CaBa2Br6 (R-3m)

This crystal was modelled from CaPb2Br6 (R-3m; itself a constructed crystal) by replacing Pb by Ba.

Method
We optimised the atoms and lattice with plane-wave r2SCAN+rVV10 in our DFT code, keeping the symmetry. We then ran the hybrid HSE06 (our DFT code) on the result. For comparison we relaxed it with rVV10 (our DFT code).

Computing times, on virtual CPUs of a shared AMD EPYC server
Method | k-points | One run
r2SCAN+rVV10 (our DFT code) | 6×6×6 | 59 s on 1 CPU
r2SCAN+rVV10 (VASP) | 6×6×6 | not given
rVV10 (our DFT code) | 6×6×6 | 36 s on 1 CPU
r2SCAN (VASP) | 6×6×6 | not given
HSE06 (our DFT code) | 4×4×4 | 54 s on 2 CPUs
PBE0 (our DFT code) | 4×4×4 | 68 s on 2 CPUs
One run is the wall time to compute the 9-atom cell from scratch, at fixed geometry with those k-points, plus any analysis of its bands, orbitals and charges, which differs between methods.

A machine-learned potential finds that this structure, once disturbed, distorts and gains at least 61 meV per atom. The formation energy's elemental references include the Br2 molecule.

Structure
The crystal is trigonal (R-3m). Its primitive cell in fractional coordinates:
a, b, c = 4.733, 4.733, 17.795 Å; α, β, γ = 97.64°, 90°, 120°
Ca 0 0 0
Br 0.9234 0.8467 0.7701
Br 0.0766 0.1533 0.2299
Br 0.8056 0.6111 0.4167
Br 0.1944 0.3889 0.5833
Br 0.6909 0.3818 0.0726
Br 0.3091 0.6182 0.9274
Ba 0.559 0.118 0.677
Ba 0.441 0.882 0.323

Properties
Property | r2SCAN+rVV10 | HSE06 | rVV10
Band gap (eV) | 4.47 | 5.22 | 3.70
Formation energy (eV/atom) | −2.541 | n/a | −2.365
Volume per atom (Å³) | 37.90 | n/a | 37.67
Bulk modulus (GPa) | n/a | n/a | 17

In r2SCAN+rVV10 the gap is indirect; the valence edge is mainly Br p; the conduction edge is mainly Ba d. LDA in the program VASP disagrees on the volume per atom, giving 34.92 Å³. Local-orbital optB88-vdW in the program CP2K has no result, as it relaxes the crystal to another structure. Local-orbital LDA in the program SIESTA has no result, as it relaxes the crystal to another structure.

Stability
At 0 K, r2SCAN+rVV10 finds no imaginary vibration at the zone centre.